Relaxed structures: R-3m Sb(0001) on Fm-3m CdF2(111)

3 cells of Sb(0001) on 4 of CdF2(111), with [1-100] along [10-1]; the film is strained by +1.4% and +1.4% in the plane and −1.9% along its normal. The learned potential PET-MAD placed the film on the substrate, for up to three pairs of terminations. DFT then relaxed up to 6 Å on each side of the interface, with the rest of the substrate held and the rest of the film rigid, and the same atoms of each slab alone.

The interface (Cd24F48Sb24), relaxed in r2SCAN+rVV10:
96
Lattice="7.6063 0 0 -3.8031 6.5872 0 0 0 46.08" pbc="T T F"
F 0.002 0.004 6.912
F 3.805 0.004 6.912
F -1.9 3.297 6.912
F 1.903 3.297 6.912
Cd 1.905 1.1 7.69
Cd 5.708 1.1 7.69
Cd 0.004 4.394 7.69
Cd 3.807 4.394 7.69
F 0.002 2.197 8.486
F 3.805 2.197 8.486
F -1.899 5.491 8.486
F 1.904 5.491 8.486
F 1.903 1.099 10.03
F 5.706 1.099 10.03
F 0.001 4.393 10.03
F 3.804 4.393 10.03
Cd 0.001 2.196 10.792
Cd 3.804 2.196 10.792
Cd -1.901 5.489 10.792
Cd 1.902 5.489 10.792
F 0 0 11.575
F 3.803 0 11.575
F -1.902 3.293 11.575
F 1.901 3.293 11.575
F 0 2.196 13.114
F 3.803 2.196 13.114
F -1.902 5.489 13.114
F 1.902 5.489 13.114
Cd 0 0 13.89
Cd 3.803 0 13.89
Cd -1.902 3.294 13.89
Cd 1.902 3.294 13.89
F 1.902 1.098 14.666
F 5.705 1.098 14.666
F 0 4.391 14.666
F 3.803 4.391 14.666
F 0 0 16.219
F 3.803 0 16.219
F -1.902 3.294 16.219
F 1.902 3.294 16.219
Cd 1.902 1.098 16.995
Cd 5.705 1.098 16.995
Cd 0 4.391 16.995
Cd 3.803 4.391 16.995
F 0 2.196 17.772
F 3.803 2.196 17.772
F -1.902 5.489 17.772
F 1.902 5.489 17.772
F 1.906 1.094 19.317
F 5.705 1.098 19.324
F -0.007 4.389 19.317
F 3.803 4.397 19.317
Cd -0.007 2.201 20.087
Cd 3.801 2.188 20.087
Cd -1.903 5.489 20.106
Cd 1.908 5.492 20.087
F 1.901 3.293 20.843
F 0.021 0.014 20.878
F 5.68 3.305 20.877
F -0.001 6.562 20.877
F 3.777 2.15 22.397
F -0.029 2.242 22.396
F 1.954 5.49 22.394
F -1.902 5.488 22.471
Cd 1.901 3.294 23.146
Cd 3.805 0.021 23.205
Cd -1.885 3.28 23.207
Cd 3.78 6.578 23.205
F 1.763 1.148 23.976
F 5.702 1.096 23.977
F 3.826 4.251 23.979
F 0.114 4.484 23.982
Sb 3.251 1.058 26.44
Sb -0.745 3.23 26.439
Sb 3.134 5.603 26.439
Sb 1.878 3.296 27.81
Sb -1.924 5.492 27.905
Sb 5.683 1.101 28.049
Sb 0.616 1.106 30.218
Sb 4.415 3.302 30.219
Sb 0.613 5.493 30.219
Sb 3.148 1.103 31.7
Sb -0.655 3.299 31.7
Sb 3.148 5.494 31.7
Sb 5.683 1.103 33.918
Sb 1.88 3.299 33.918
Sb -1.923 5.494 33.918
Sb 0.612 1.103 35.382
Sb 4.415 3.299 35.382
Sb 0.612 5.495 35.382
Sb 3.149 1.102 37.682
Sb -0.654 3.297 37.682
Sb 3.149 5.493 37.682
Sb 5.684 1.099 39.15
Sb 1.881 3.295 39.15
Sb -1.922 5.49 39.15

The strained slab of R-3m Sb(0001) alone (Sb24), relaxed in r2SCAN+rVV10:
24
Lattice="7.6063 0 0 -3.8031 6.5872 0 0 0 25.92" pbc="T T F"
Sb 3.147 1.103 6.602
Sb -0.657 3.301 6.601
Sb 3.145 5.495 6.601
Sb 5.683 1.105 8.099
Sb 1.878 3.299 8.099
Sb -1.926 5.496 8.099
Sb 0.612 1.104 10.375
Sb 4.415 3.3 10.374
Sb 0.612 5.495 10.374
Sb 3.146 1.103 11.848
Sb -0.657 3.299 11.848
Sb 3.146 5.494 11.848
Sb 5.682 1.103 14.066
Sb 1.879 3.299 14.066
Sb -1.925 5.494 14.066
Sb 0.61 1.103 15.53
Sb 4.413 3.299 15.53
Sb 0.61 5.495 15.53
Sb 3.148 1.102 17.83
Sb -0.656 3.297 17.83
Sb 3.148 5.493 17.83
Sb 5.683 1.099 19.299
Sb 1.88 3.295 19.299
Sb -1.923 5.49 19.299
